Relaxed surfaces of Y4AlN3 (P63/mmc)

Miller indices refer to the conventional cell with roughly a = 3.5 Å, c = 26.7 Å. A slab's termination, or an adsorbate's site, needn't be the most stable one. Unless it was free, the lattice is the bulk crystal's, which may come from another functional.

A (0001) slab (2 Al, 6 N and 8 Y atoms), relaxed in r2SCAN with the first 11 atoms held:
16
Lattice="3.478 0 0 -1.739 3.012 0 0 0 39.4573" pbc="T T F"
N 0 2.008 11.443
Y 1.739 1.004 12.941
N 0 0 14.32
Y 0 2.008 15.698
N 1.739 1.004 17.196
Y 0 0 18.468
Al 0 2.008 20.989
Y 0 0 23.51
N 1.739 1.004 24.782
Y 0 2.008 26.28
N 0 0 27.659
Al 1.739 1.004 7.72
Y 0 0 10.167
Y 1.739 1.004 29.034
N 0 2.008 30.54
Y 0 0 31.803

A (0001) slab with O added as an adsorbate (6 Al, 18 N, 1 O and 24 Y atoms), relaxed in r2SCAN with the first 39 atoms held:
49
Lattice="0 6.0241 0 -5.217 3.012 0 0 0 39.4573" pbc="T T F"
Al -1.739 1.004 6.47
Al -3.478 4.016 6.47
Al 0 4.016 6.47
Y 0 0 8.917
Y -1.739 3.012 8.917
Y -3.478 6.024 8.917
N -3.478 2.008 10.193
N 0 2.008 10.193
N -1.739 5.02 10.193
Y -1.739 1.004 11.691
Y -3.478 4.016 11.691
Y 0 4.016 11.691
N 0 0 13.07
N -1.739 3.012 13.07
N -3.478 6.024 13.07
Y -3.478 2.008 14.448
Y 0 2.008 14.448
Y -1.739 5.02 14.448
N -1.739 1.004 15.946
N -3.478 4.016 15.946
N 0 4.016 15.946
Y 0 0 17.218
Y -1.739 3.012 17.218
Y -3.478 6.024 17.218
Al -3.478 2.008 19.739
Al 0 2.008 19.739
Al -1.739 5.02 19.739
Y 0 0 22.26
Y -1.739 3.012 22.26
Y -3.478 6.024 22.26
N -1.739 1.004 23.532
N -3.478 4.016 23.532
N 0 4.016 23.532
Y -3.478 2.008 25.03
Y 0 2.008 25.03
Y -1.739 5.02 25.03
N 0 0 26.409
N -1.739 3.012 26.409
N -3.478 6.024 26.409
Y -1.739 1.004 27.818
Y -3.478 4.016 27.818
Y 0 4.016 27.769
N 0 2.041 29.264
N -1.711 5.003 29.263
N -3.506 8.015 29.263
Y -1.645 3.066 30.606
Y 0 5.916 30.608
Y -3.572 6.078 30.606
O 0 4.016 31.597

A (10-19) slab (10 Al, 30 N and 40 Y atoms), relaxed in r2SCAN with the first 29 atoms held:
80
Lattice="3.478 0 0 1.739 38.034 0 0 0 25.6515" pbc="T T F"
Al 3.478 6.109 10.995
Y 3.478 28.684 11.031
N 3.478 0.586 11.109
Y 3.478 17.48 11.098
Y 1.739 36.139 11.45
N 1.739 19.246 11.461
Y 3.478 20.854 11.663
N 1.739 33.74 11.875
Y 1.739 8.593 12.088
N 3.478 10.201 12.29
Y 1.739 31.342 12.301
N 1.739 28.86 12.642
Y 1.739 0.763 12.72
Y 1.739 11.967 12.653
Al 1.739 23.337 12.756
N 3.478 13.65 12.932
Al 1.739 3.963 13.108
Y 1.739 26.537 13.144
Y 1.739 15.333 13.21
N 3.478 36.474 13.221
N 3.478 17.099 13.574
Y 3.478 33.992 13.562
Y 1.739 18.707 13.776
N 3.478 31.594 13.988
Y 3.478 6.446 14.2
N 1.739 8.054 14.403
Y 3.478 29.195 14.414
Y 3.478 9.82 14.766
N 3.478 26.714 14.755
Y 1.739 13.042 7.882
N 1.739 37.64 7.938
N 3.478 14.485 8.164
Y 1.739 35.572 8.208
Y 1.739 4.823 8.475
Y 1.739 16.271 8.515
N 1.739 33.08 8.711
N 3.478 17.921 8.794
Y 1.739 31.009 8.852
Y 1.739 0.35 9.012
Y 1.739 19.563 9.073
Al 1.739 7.859 9.212
N 1.739 2.885 9.282
N 3.478 21.332 9.357
Y 1.739 22.878 9.49
Al 1.739 26.231 9.797
N 3.478 35.775 9.757
Y 3.478 10.687 9.941
N 1.739 12.324 10.094
Y 3.478 33.474 10.161
N 3.478 30.925 10.407
Y 3.478 2.85 10.633
Y 3.478 14.1 10.563
N 1.739 15.789 10.784
Al 3.478 24.778 11.247
Al 3.478 2.551 14.653
Y 1.739 36.663 14.879
N 1.739 11.514 15.081
Al 3.478 21.077 15.118
Y 3.478 24.313 15.129
Y 3.478 13.204 15.301
N 1.739 34.361 15.485
Y 1.739 31.843 15.63
N 1.739 14.977 15.773
Y 3.478 16.619 15.925
Al 1.739 1.088 16.07
N 1.739 29.484 16.195
Y 1.739 4.435 16.4
N 3.478 5.979 16.526
N 1.739 24.544 16.522
Y 1.739 26.857 16.466
Al 1.739 19.409 16.727
Y 1.739 7.744 16.794
Y 3.478 34.244 17.031
N 3.478 9.389 17.07
N 3.478 32.092 17.166
Y 1.739 11.034 17.349
Y 1.739 22.574 17.445
N 3.478 12.823 17.701
Y 3.478 29.931 17.669
Y 1.739 14.264 17.982

A (10-17) slab (10 Al, 30 N and 40 Y atoms), relaxed in r2SCAN with the first 26 atoms held:
80
Lattice="3.478 0 0 1.739 34.0039 0 0 0 26.9187" pbc="T T F"
N 3.478 17.702 11.403
Y 1.739 19.323 11.404
N 3.478 27.389 11.38
Y 1.739 32.596 11.656
Al 3.478 21.923 12.179
Y 3.478 25.146 12.167
N 1.739 30.269 12.376
Y 1.739 1.387 12.586
Al 1.739 4.61 12.573
Y 1.739 27.942 13.097
Y 3.478 7.21 13.349
N 1.739 8.831 13.35
N 3.478 33.148 13.372
Y 3.478 10.629 13.491
N 1.739 12.333 13.558
Y 3.478 14.037 13.625
N 1.739 25.522 13.743
N 1.739 15.835 13.766
Y 3.478 17.455 13.767
Y 3.478 30.728 14.019
Al 1.739 20.056 14.542
Y 1.739 23.279 14.53
N 3.478 28.401 14.739
Al 3.478 2.742 14.936
Y 1.739 33.524 14.949
Y 3.478 26.074 15.46
Y 1.739 4.88 7.832
N 1.739 33.647 7.996
Al 1.739 8.079 8.138
Y 1.739 31.62 8.518
Y 3.478 11.003 8.616
N 1.739 12.549 8.735
N 1.739 3.06 8.883
Y 3.478 14.334 8.86
Y 1.739 0.508 8.955
N 1.739 16.041 8.954
Y 3.478 17.679 9.013
Y 3.478 21.049 8.996
N 1.739 19.493 9.088
N 1.739 29.193 9.326
Y 1.739 27.138 9.811
Al 3.478 6.59 9.953
N 3.478 32.036 10.02
Y 3.478 3.2 10.24
Al 1.739 23.331 10.271
Y 3.478 29.774 10.705
Y 1.739 9.093 10.988
N 3.478 10.718 10.957
Y 1.739 12.475 11.142
N 3.478 1.03 11.152
N 3.478 14.194 11.179
Y 1.739 15.883 11.316
Y 1.739 5.315 15.683
N 3.478 6.995 15.743
Y 1.739 8.783 15.806
N 3.478 10.482 15.943
N 1.739 31.314 15.854
Y 1.739 12.195 15.979
Y 1.739 15.581 16.14
N 3.478 13.962 16.17
N 3.478 23.705 16.238
Y 1.739 28.888 16.346
Al 1.739 1.261 16.922
Y 3.478 21.336 16.862
Al 3.478 18.107 17.205
N 1.739 26.615 17.223
Y 3.478 31.511 17.36
Y 1.739 24.039 17.827
N 3.478 29.356 17.833
N 1.739 5.162 18.014
Y 3.478 3.614 18.111
Y 3.478 6.982 18.093
N 1.739 8.632 18.167
N 1.739 21.742 18.214
Y 3.478 10.333 18.262
N 1.739 12.128 18.387
Y 3.478 13.67 18.51
Y 3.478 27.278 18.601
Al 1.739 16.632 19.005
Y 1.739 19.884 19.352

A (10-18) slab (10 Al, 30 N and 40 Y atoms), relaxed in r2SCAN with the first 28 atoms held:
80
Lattice="3.478 0 0 0 35.9493 0 0 0 26.4762" pbc="T T F"
Al 1.739 0.239 11.176
N 0 23.047 11.483
N 1.739 30.681 11.614
Al 0 17.54 11.921
Y 0 2.782 12.12
Y 0 20.757 12.12
Y 1.739 28.224 12.1
N 1.739 4.399 12.228
Y 0 6.184 12.487
N 1.739 7.88 12.666
N 1.739 25.855 12.666
Y 0 9.576 12.845
N 1.739 11.361 13.104
Y 0 12.978 13.212
Y 1.739 23.485 13.232
Y 0 30.952 13.212
Al 0 34.169 13.411
N 1.739 21.028 13.718
N 0 28.662 13.849
Al 1.739 15.521 14.156
Y 0 26.205 14.335
Y 1.739 0.763 14.356
Y 1.739 18.738 14.356
N 0 2.381 14.463
Y 1.739 4.165 14.722
N 0 5.861 14.901
N 0 23.836 14.901
Y 1.739 7.557 15.08
Y 0 6.983 7.661
N 1.739 8.437 7.869
Y 0 10.246 8.13
N 1.739 11.893 8.32
Y 0 13.547 8.51
N 1.739 29.505 8.5
N 1.739 15.337 8.698
Y 0 16.892 8.7
Y 0 34.753 8.733
Y 1.739 27.458 8.902
Al 0 1.879 9.293
Y 0 30.311 9.53
N 1.739 24.975 9.551
N 0 32.867 9.651
Y 1.739 4.744 9.851
N 0 6.387 9.909
Y 1.739 22.9 9.902
Al 1.739 19.071 10.126
Y 1.739 8.187 10.281
N 0 9.883 10.419
N 0 27.77 10.433
Y 1.739 11.588 10.673
N 0 13.36 10.849
Y 1.739 15.037 11.013
Y 0 25.475 10.964
Y 1.739 32.909 11.002
Al 1.739 32.855 15.039
N 0 9.319 15.384
Y 1.739 10.937 15.454
Y 0 21.418 15.471
Y 1.739 28.95 15.492
N 0 19.031 16.084
N 1.739 26.691 16.238
Y 1.739 24.166 16.519
Al 0 31.476 16.538
Y 0 16.627 16.551
N 1.739 0.44 16.705
Al 0 13.384 16.687
Y 0 34.842 16.673
Y 0 2.228 16.875
N 1.739 3.878 17.045
Y 0 5.568 17.239
N 1.739 21.854 17.251
N 1.739 7.342 17.473
Y 0 8.879 17.695
Y 1.739 19.251 17.702
Y 0 26.655 17.783
N 1.739 16.938 17.93
N 0 24.521 18.043
Al 1.739 11.796 18.382
Y 0 22.402 18.682
Y 1.739 15.013 18.946

A (10-17) slab (10 Al, 30 N and 40 Y atoms), relaxed in r2SCAN with the first 29 atoms held:
80
Lattice="3.478 0 0 1.739 34.0039 0 0 0 26.6045" pbc="T T F"
N 1.739 23.81 11.218
Y 1.739 1.29 11.337
N 3.478 2.995 11.404
Y 1.739 4.699 11.471
N 3.478 6.497 11.612
Y 1.739 8.117 11.613
N 3.478 16.184 11.59
Y 1.739 21.39 11.865
Al 3.478 10.718 12.389
Y 3.478 13.94 12.376
N 1.739 19.063 12.586
Y 3.478 24.186 12.795
Al 3.478 27.408 12.782
Y 1.739 16.736 13.306
N 3.478 21.942 13.581
Y 1.739 30.009 13.558
N 3.478 31.629 13.559
Y 1.739 33.427 13.7
N 1.739 1.127 13.767
Y 3.478 2.832 13.834
N 1.739 4.629 13.975
Y 3.478 6.25 13.976
N 1.739 14.316 13.953
Y 3.478 19.522 14.228
Y 1.739 12.073 14.739
Al 1.739 8.85 14.752
N 3.478 17.195 14.949
Al 1.739 25.541 15.146
Y 1.739 22.318 15.158
Y 3.478 17.559 7.756
Y 3.478 27.753 8.031
N 1.739 22.643 8.221
Al 3.478 30.937 8.33
Y 1.739 20.635 8.606
Y 1.739 33.818 8.818
N 1.739 1.367 8.936
Al 3.478 13.165 9.033
Y 3.478 3.141 9.053
N 1.739 4.85 9.137
N 1.739 17.823 9.093
N 3.478 25.961 9.11
Y 3.478 6.502 9.199
Y 3.478 9.854 9.21
Y 3.478 23.472 9.207
N 1.739 8.307 9.265
Y 1.739 15.646 10.066
Al 1.739 29.45 10.124
N 3.478 20.776 10.218
Y 1.739 26.073 10.463
Al 1.739 11.973 10.714
Y 3.478 18.57 10.967
Y 3.478 31.911 11.196
N 1.739 33.533 11.156
Y 3.478 14.895 15.635
Y 3.478 28.101 15.885
N 1.739 29.782 15.945
N 1.739 20.127 16.041
Y 3.478 31.561 16.002
N 1.739 33.271 16.145
Y 1.739 0.968 16.166
N 3.478 12.62 16.333
N 3.478 2.77 16.415
Y 1.739 4.412 16.358
Y 1.739 17.746 16.531
Al 3.478 7.154 16.764
Al 3.478 24.051 17.131
Y 3.478 10.168 17.463
N 1.739 15.526 17.484
Y 3.478 20.381 17.552
Y 1.739 13.001 17.934
N 3.478 18.243 18.025
N 3.478 27.944 18.217
Y 1.739 26.394 18.317
Y 1.739 29.747 18.291
N 1.739 10.972 18.391
N 3.478 31.408 18.372
Y 1.739 33.064 18.453
N 1.739 0.887 18.596
Y 3.478 2.346 18.695
Y 3.478 16.224 18.821

A (10-16) slab (10 Al, 30 N and 40 Y atoms), relaxed in r2SCAN with the first 30 atoms held:
80
Lattice="3.478 0 0 0 32.2231 0 0 0 27.5199" pbc="T T F"
Y 0 24.355 11.915
N 1.739 19.143 12.022
Al 1.739 30.425 12.389
Y 0 11.1 12.637
Y 1.739 27.211 12.637
Y 0 7.681 12.746
N 1.739 5.976 12.804
N 1.739 9.484 12.755
N 0 22.087 12.804
N 1.739 2.468 12.854
Y 0 4.271 12.862
Y 0 0.852 12.971
Y 1.739 16.963 12.971
Al 1.739 13.75 13.22
N 1.739 25.032 13.586
Y 0 19.82 13.694
Y 1.739 22.666 14.409
N 0 17.453 14.516
Al 0 28.735 14.882
Y 1.739 9.411 15.131
Y 0 25.522 15.131
Y 1.739 5.991 15.24
N 0 7.794 15.249
N 0 0.779 15.347
N 0 4.287 15.298
N 1.739 20.398 15.298
Y 1.739 2.582 15.356
Y 0 15.274 15.465
Y 1.739 31.386 15.465
Al 0 12.061 15.714
Y 0 14.378 7.592
N 1.739 12.839 7.819
Y 1.739 30.474 7.796
N 1.739 9.363 7.936
Y 0 11.031 7.891
Y 0 4.393 7.972
N 1.739 5.866 7.964
Y 0 7.7 7.973
Y 1.739 20.104 8.07
N 0 25.328 8.218
Al 1.739 16.804 8.608
Y 0 23.333 8.736
N 1.739 28.693 8.854
Y 1.739 26.219 9.109
N 0 20.649 9.385
Al 0 32.003 10.101
N 0 11.178 10.229
Y 1.739 12.858 10.162
Y 0 28.879 10.217
N 0 4.143 10.27
N 0 7.664 10.287
Y 1.739 9.385 10.306
N 1.739 23.645 10.316
Y 1.739 5.962 10.392
Y 1.739 2.508 10.461
Al 0 15.493 10.59
Y 0 18.591 10.556
Y 1.739 21.493 11.211
N 0 26.775 11.243
N 0 23.396 16.118
Y 1.739 18.168 16.164
Al 1.739 27.673 16.645
Y 0 21.084 16.84
N 1.739 15.947 17.017
N 1.739 6.096 17.624
Y 0 7.651 17.623
N 1.739 2.615 17.693
Y 0 4.315 17.653
Y 1.739 23.782 17.725
Y 0 0.959 17.755
N 1.739 31.388 17.842
Al 1.739 10.513 17.851
N 0 18.915 17.941
Y 0 29.856 18.019
Y 1.739 13.569 18.327
N 1.739 21.646 18.293
Al 0 26.517 18.32
Y 0 16.437 18.583
N 0 14.444 19.186
Y 1.739 19.714 19.231

A (10-18) slab (10 Al, 30 N and 40 Y atoms), relaxed in r2SCAN with the first 31 atoms held:
80
Lattice="3.478 0 0 0 35.9493 0 0 0 26.169" pbc="T T F"
N 0 5.304 11.068
Y 1.739 6.921 11.176
Y 0 17.429 11.196
Y 1.739 24.896 11.176
Al 1.739 28.112 11.375
N 0 14.971 11.683
N 1.739 22.606 11.813
Al 0 9.465 12.12
Y 0 12.681 12.32
Y 1.739 20.148 12.3
Y 0 30.656 12.32
N 1.739 32.273 12.428
Y 0 34.057 12.686
N 1.739 17.779 12.866
N 1.739 35.754 12.866
Y 0 1.501 13.045
N 1.739 3.285 13.303
Y 0 4.902 13.411
Y 1.739 15.41 13.431
Y 0 22.877 13.411
Al 0 26.093 13.611
N 1.739 12.952 13.918
N 0 20.587 14.049
Al 1.739 7.446 14.356
Y 0 18.129 14.535
Y 1.739 10.662 14.555
Y 1.739 28.637 14.555
N 0 30.254 14.663
Y 1.739 32.039 14.922
N 0 15.76 15.101
N 0 33.735 15.101
Y 1.739 23.897 7.921
Y 0 34.858 7.866
Y 0 16.744 7.96
N 1.739 0.358 8.07
Y 0 2.169 8.335
N 1.739 3.816 8.517
Y 0 5.463 8.687
N 1.739 21.89 8.652
N 1.739 7.258 8.844
Y 0 26.803 8.85
Y 0 8.801 8.884
Y 1.739 19.659 8.925
Al 0 12.143 8.97
N 1.739 16.907 9.359
N 0 24.564 9.528
Al 0 29.816 9.472
Y 1.739 14.594 10.095
Y 0 22.171 10.142
Y 1.739 32.627 10.059
N 0 34.269 10.112
Y 1.739 0.114 10.484
Al 1.739 10.804 10.509
N 0 1.81 10.622
N 0 19.773 10.562
Y 1.739 3.514 10.882
Al 1.739 24.759 15.22
Y 1.739 35.443 15.246
N 0 1.28 15.614
Y 1.739 20.934 15.604
Y 1.739 2.931 15.676
Y 0 13.478 15.69
N 0 11.005 16.126
Al 0 5.709 16.221
N 1.739 18.82 16.31
Al 0 23.412 16.76
Y 0 26.749 16.849
N 1.739 28.303 16.895
N 1.739 13.656 17.075
Y 1.739 15.962 17.108
Y 0 30.078 17.065
Y 0 8.676 17.242
N 1.739 31.742 17.243
Y 0 33.398 17.418
Y 1.739 11.507 17.729
N 1.739 35.199 17.665
Y 0 18.82 17.844
Y 0 0.706 17.86
N 1.739 9.419 18.219
N 0 16.868 18.153

A (10-18) slab (10 Al, 30 N and 40 Y atoms), relaxed in r2SCAN with the first 28 atoms held:
80
Lattice="3.478 0 0 0 35.9493 0 0 0 26.3455" pbc="T T F"
N 1.739 15.398 11.375
Y 0 17.016 11.483
Y 1.739 27.523 11.503
Y 0 34.99 11.483
Al 0 2.258 11.683
N 1.739 25.066 11.99
N 0 32.7 12.12
Al 1.739 19.559 12.428
Y 1.739 4.801 12.627
Y 1.739 22.776 12.627
Y 0 30.243 12.607
N 0 6.418 12.735
Y 1.739 8.203 12.994
N 0 9.899 13.173
N 0 27.874 13.173
Y 1.739 11.595 13.352
N 0 13.38 13.611
Y 1.739 14.997 13.718
Y 0 25.504 13.739
Y 1.739 32.971 13.718
Al 1.739 0.239 13.918
N 0 23.047 14.225
N 1.739 30.681 14.356
Al 0 17.54 14.663
Y 1.739 28.224 14.842
Y 0 2.782 14.862
Y 0 20.757 14.862
N 1.739 4.399 14.97
N 0 0.231 7.819
Y 1.739 9.005 8.176
Y 1.739 26.782 8.26
Y 0 34.113 8.296
N 0 10.455 8.378
Y 1.739 12.265 8.643
Y 1.739 0.997 8.795
N 0 13.913 8.825
Y 1.739 15.561 8.994
N 0 31.877 8.998
N 0 17.358 9.156
Y 1.739 18.902 9.197
Y 0 29.722 9.215
Al 1.739 22.249 9.267
N 0 26.96 9.644
Al 1.739 3.973 9.815
N 1.739 34.586 9.865
Y 0 6.769 10.359
N 1.739 8.417 10.421
Y 0 24.673 10.418
Y 1.739 32.234 10.404
Y 0 10.207 10.792
Al 0 20.914 10.821
N 1.739 11.906 10.93
N 1.739 29.831 10.871
Y 0 13.61 11.189
Y 0 6.188 15.157
N 1.739 7.892 15.416
N 1.739 25.916 15.474
Al 0 34.833 15.525
Y 0 9.591 15.553
N 1.739 11.381 15.925
Y 1.739 23.513 15.942
Y 0 31.074 15.928
Y 0 13.029 15.987
Al 1.739 15.825 16.53
N 1.739 21.161 16.481
N 0 28.788 16.702
Y 1.739 0.896 17.148
Y 0 26.025 17.131
Al 1.739 33.498 17.078
N 0 2.44 17.19
N 0 23.87 17.348
Y 1.739 4.237 17.351
N 0 5.885 17.52
Y 1.739 18.801 17.55
Y 1.739 7.533 17.702
N 0 9.343 17.968
Y 0 21.634 18.05
Y 1.739 28.965 18.086
Y 1.739 10.793 18.17
N 0 19.567 18.526

A (10-16) slab (10 Al, 30 N and 40 Y atoms), relaxed in r2SCAN with the first 31 atoms held:
80
Lattice="3.478 0 0 0 32.2231 0 0 0 27.4022" pbc="T T F"
Y 1.739 24.887 11.448
Y 0 27.734 12.164
N 1.739 22.521 12.271
Al 1.739 1.58 12.637
Y 0 14.478 12.886
Y 1.739 30.59 12.886
Y 0 11.059 12.995
N 1.739 12.862 13.004
N 1.739 5.847 13.102
Y 0 7.65 13.111
N 1.739 9.354 13.053
N 0 25.466 13.053
Y 0 4.23 13.22
Y 1.739 20.342 13.22
Al 1.739 17.129 13.469
N 1.739 28.411 13.835
Y 0 23.198 13.942
Y 1.739 26.044 14.658
N 0 20.832 14.765
Al 0 32.114 15.131
Y 1.739 12.789 15.38
Y 0 28.901 15.38
N 0 7.665 15.547
Y 1.739 9.37 15.489
N 0 11.173 15.498
N 1.739 23.777 15.547
N 0 4.157 15.596
Y 1.739 5.96 15.605
Y 1.739 2.541 15.714
Y 0 18.653 15.714
Al 0 15.439 15.962
Y 0 17.749 7.833
Y 1.739 1.571 7.883
Al 1.739 4.777 7.936
Y 0 14.387 8.13
N 1.739 16.215 8.065
Y 0 7.691 8.215
N 1.739 9.243 8.225
Y 0 11.031 8.212
N 1.739 12.741 8.183
Y 1.739 23.497 8.317
N 0 28.738 8.479
Al 1.739 20.187 8.844
Y 0 26.744 8.975
N 1.739 32.093 9.106
Y 1.739 29.634 9.383
N 0 24.032 9.633
Al 0 3.429 9.828
Y 0 0.107 10.448
Y 1.739 16.231 10.404
N 0 11.053 10.535
Y 1.739 12.755 10.546
N 0 14.557 10.475
N 0 7.572 10.573
Y 1.739 9.337 10.628
N 1.739 27.034 10.566
Y 1.739 5.954 10.727
Al 0 18.872 10.83
Y 0 21.978 10.805
N 0 30.186 11.471
Y 1.739 21.542 16.411
N 0 26.782 16.421
Y 0 24.446 17.086
Al 1.739 30.782 17.222
N 1.739 19.325 17.268
N 1.739 5.983 17.941
Y 0 7.697 17.899
N 1.739 9.471 17.872
Y 0 11.031 17.871
Y 1.739 27.147 17.909
N 1.739 2.533 18.046
Y 0 4.337 18.001
Al 1.739 13.891 18.1
Y 0 0.983 18.241
N 0 22.3 18.199
N 1.739 25.05 18.541
Y 1.739 16.949 18.576
Y 0 19.816 18.833
N 0 17.824 19.437
Y 1.739 23.099 19.484

A (10-16) slab (10 Al, 30 N and 40 Y atoms), relaxed in r2SCAN with the first 22 atoms held:
80
Lattice="3.478 0 0 0 32.2231 0 0 0 27.0531" pbc="T T F"
Al 1.739 20.507 11.448
N 1.739 31.789 11.815
Y 0 26.577 11.922
Y 1.739 29.423 12.637
N 0 24.211 12.745
Al 0 3.269 13.111
Y 0 0.056 13.36
Y 1.739 16.168 13.36
N 0 11.044 13.527
Y 1.739 12.748 13.469
N 0 14.551 13.477
N 1.739 27.155 13.527
N 0 7.536 13.576
Y 1.739 9.339 13.584
Y 1.739 5.92 13.694
Y 0 22.031 13.694
Al 0 18.818 13.942
N 0 30.1 14.309
Y 1.739 24.887 14.416
Y 0 27.734 15.131
N 1.739 22.521 15.238
Al 1.739 1.58 15.605
Y 1.739 0.299 7.736
Y 0 3.317 8.198
N 0 27.342 8.187
Y 1.739 19.396 8.335
Al 0 6.444 8.426
Y 1.739 16.052 8.614
N 0 17.853 8.554
Y 1.739 9.364 8.691
N 0 10.908 8.703
Y 1.739 12.703 8.692
N 0 14.398 8.665
Y 0 25.403 8.767
N 1.739 30.715 8.769
Y 1.739 28.305 9.095
N 0 1.246 9.224
Al 0 21.724 9.475
Y 0 31.009 10.181
Al 1.739 5.014 10.326
N 1.739 25.756 10.28
Y 1.739 1.748 10.798
Y 0 17.901 10.885
N 1.739 12.721 11.017
Y 0 14.428 11.027
N 1.739 16.216 10.967
N 1.739 9.238 11.054
Y 0 11.013 11.107
Y 0 7.628 11.199
Y 1.739 23.693 11.24
N 0 28.859 11.164
Y 1.739 30.617 15.813
Y 0 11.075 15.946
Y 0 14.46 15.854
N 0 25.452 15.889
Y 0 7.66 16.026
N 1.739 9.366 16.036
N 1.739 12.85 15.999
N 1.739 5.871 16.086
Y 0 4.187 16.168
Y 1.739 20.339 16.255
Al 1.739 17.074 16.728
N 1.739 28.555 16.773
Y 0 23.302 16.872
Al 0 0.363 17.578
N 0 20.841 17.829
Y 1.739 26.005 17.958
N 1.739 23.595 18.284
Y 0 28.907 18.286
Y 1.739 6.035 18.439
N 0 7.689 18.388
Y 1.739 9.384 18.361
N 0 11.179 18.35
Y 1.739 12.724 18.362
N 0 4.235 18.499
Al 0 15.643 18.627
Y 1.739 2.691 18.718
Y 0 18.77 18.855
N 0 26.968 18.866
Y 1.739 21.788 19.317

A (1 0 -1 10) slab (12 Al, 36 N and 48 Y atoms), relaxed in r2SCAN with the first 36 atoms held:
96
Lattice="3.478 0 0 0 40.2363 0 0 0 26.9701" pbc="T T F"
N 1.739 7.689 11.332
Y 1.739 18.359 11.265
Y 0 38.477 11.265
N 0 36.131 11.644
Al 0 1.416 11.821
Y 0 9.433 11.787
Y 0 33.635 11.855
N 1.739 11.099 12.154
N 0 31.217 12.154
Y 0 12.765 12.52
Al 0 20.782 12.487
Y 0 28.8 12.453
N 0 26.304 12.663
Y 1.739 3.839 13.042
N 1.739 14.509 12.976
Y 0 23.957 13.042
N 0 5.434 13.329
Y 0 16.105 13.262
Y 1.739 36.223 13.262
N 1.739 33.876 13.641
Y 1.739 7.178 13.784
Al 1.739 39.397 13.818
Y 1.739 31.38 13.852
N 0 8.844 14.151
N 1.739 28.962 14.151
Y 1.739 26.545 14.45
Y 1.739 10.51 14.517
Al 1.739 18.528 14.484
N 1.739 24.049 14.66
Y 0 1.584 15.039
N 0 12.255 14.973
Y 1.739 21.702 15.039
N 1.739 3.179 15.326
Y 1.739 13.85 15.259
Y 0 33.968 15.259
N 0 31.621 15.638
N 0 40.07 7.794
Y 0 14.072 7.876
Y 0 37.955 8.007
N 1.739 15.55 8.245
Al 0 5.335 8.259
N 0 35.531 8.404
Y 0 33.279 8.545
Y 0 17.243 8.65
Y 1.739 0.509 8.834
N 0 30.84 8.931
N 1.739 18.959 8.979
Y 0 28.725 8.959
Y 1.739 8.327 9.059
Y 0 20.509 9.197
N 0 9.791 9.447
N 1.739 38.223 9.576
Al 0 23.868 9.67
Al 1.739 3.836 9.824
Y 1.739 11.566 9.78
Y 1.739 35.82 9.829
N 0 13.291 10.047
N 1.739 33.407 10.068
Y 1.739 31.067 10.435
N 1.739 28.515 10.503
Y 1.739 14.984 10.574
N 0 16.722 10.93
Al 1.739 22.313 11.018
Y 1.739 26.208 11.016
Y 0 6.127 11.122
Al 0 37.911 15.124
Y 0 4.924 15.731
Y 0 29.112 15.853
N 1.739 6.585 16.17
N 0 26.678 16.257
Y 0 24.245 16.432
Y 0 8.261 16.491
Al 1.739 36.387 16.46
Al 0 16.161 16.788
N 0 21.81 16.795
N 1.739 10.01 17.069
Y 0 19.417 17.061
Y 1.739 39.512 17.203
N 0 0.948 17.314
Y 0 11.645 17.29
Y 1.739 31.754 17.275
Y 1.739 2.677 17.686
N 1.739 29.391 17.686
N 1.739 24.323 17.91
Y 1.739 26.587 17.886
N 0 4.342 18.032
N 1.739 37.347 18.235
Al 1.739 14.38 18.252
Y 1.739 22.072 18.312
Y 1.739 5.952 18.402
N 1.739 19.572 18.459
Y 0 36.19 18.8
N 0 7.74 18.861
Y 0 29.449 19.108
Y 1.739 9.153 19.226
Y 1.739 17.543 19.239

A (1 0 -1 11) slab (12 Al, 36 N and 48 Y atoms), relaxed in r2SCAN with the first 35 atoms held:
96
Lattice="3.478 0 0 1.739 42.5379 0 0 0 26.6807" pbc="T T F"
Y 1.739 40.448 11.428
Y 1.739 14.705 11.475
Y 3.478 5.764 11.577
N 1.739 38.086 11.696
Al 1.739 22.715 11.817
Y 1.739 35.583 11.789
N 1.739 7.344 11.938
N 3.478 16.426 12.011
N 1.739 33.154 11.975
Al 3.478 1.055 12.132
Y 1.739 30.725 12.16
N 1.739 28.222 12.253
Y 1.739 18.006 12.373
Y 3.478 9.065 12.475
Y 1.739 25.86 12.521
N 1.739 10.712 12.919
Y 3.478 38.102 13.317
Y 3.478 12.359 13.364
Y 1.739 3.418 13.466
N 3.478 35.74 13.586
Al 3.478 20.369 13.706
Y 3.478 33.237 13.678
N 3.478 4.998 13.827
N 1.739 14.08 13.9
N 3.478 30.808 13.864
Y 3.478 28.379 14.049
Al 3.478 41.247 14.021
N 3.478 25.876 14.142
Y 3.478 15.66 14.262
Y 1.739 6.719 14.364
Y 3.478 23.514 14.41
N 3.478 8.366 14.808
Y 1.739 35.756 15.206
Y 1.739 10.013 15.253
Y 3.478 1.072 15.355
Y 3.478 2.231 7.431
Y 3.478 10.603 7.831
N 3.478 0.162 8.101
Y 1.739 40.168 8.127
N 1.739 12.008 8.258
Y 1.739 22.716 8.345
N 3.478 21.499 8.43
N 1.739 37.867 8.397
Y 1.739 35.424 8.464
Al 3.478 5.346 8.569
Y 1.739 30.875 8.666
N 1.739 33.02 8.725
Y 3.478 13.754 8.783
N 1.739 15.351 9.234
Al 1.739 26 9.18
Y 1.739 0.245 9.498
N 3.478 40.378 9.647
Y 1.739 8.049 9.653
Y 3.478 16.993 9.652
Y 3.478 37.92 9.861
Al 1.739 3.493 9.959
N 3.478 9.669 9.953
N 3.478 35.505 9.956
N 1.739 18.614 10.197
Y 3.478 20.29 10.22
N 3.478 30.584 10.186
Y 3.478 33.122 10.247
Al 3.478 24.398 10.45
Y 1.739 11.388 10.607
Y 3.478 28.228 10.597
N 3.478 13.055 10.998
Al 1.739 39.639 15.416
Y 1.739 30.845 15.594
N 1.739 33.393 15.648
N 1.739 2.681 15.765
N 3.478 11.762 15.877
Al 1.739 17.92 15.901
N 1.739 28.462 15.884
Y 1.739 26.044 15.978
Y 3.478 4.391 16.202
Y 1.739 13.378 16.187
N 1.739 23.591 16.202
Y 1.739 21.181 16.339
Al 3.478 38.013 16.679
N 1.739 6.053 16.796
Y 3.478 7.723 17.134
N 3.478 30.955 17.111
Y 3.478 33.101 17.164
Al 3.478 16.067 17.28
Y 3.478 41.356 17.317
N 3.478 26.104 17.442
Y 3.478 28.539 17.376
N 3.478 0.353 17.61
N 1.739 9.487 17.558
N 3.478 21.273 17.738
Y 3.478 23.794 17.714
Y 1.739 2.05 18.022
Y 3.478 10.86 18.013
Y 3.478 19.201 18.409
N 3.478 3.718 18.506
Y 1.739 5.178 18.947
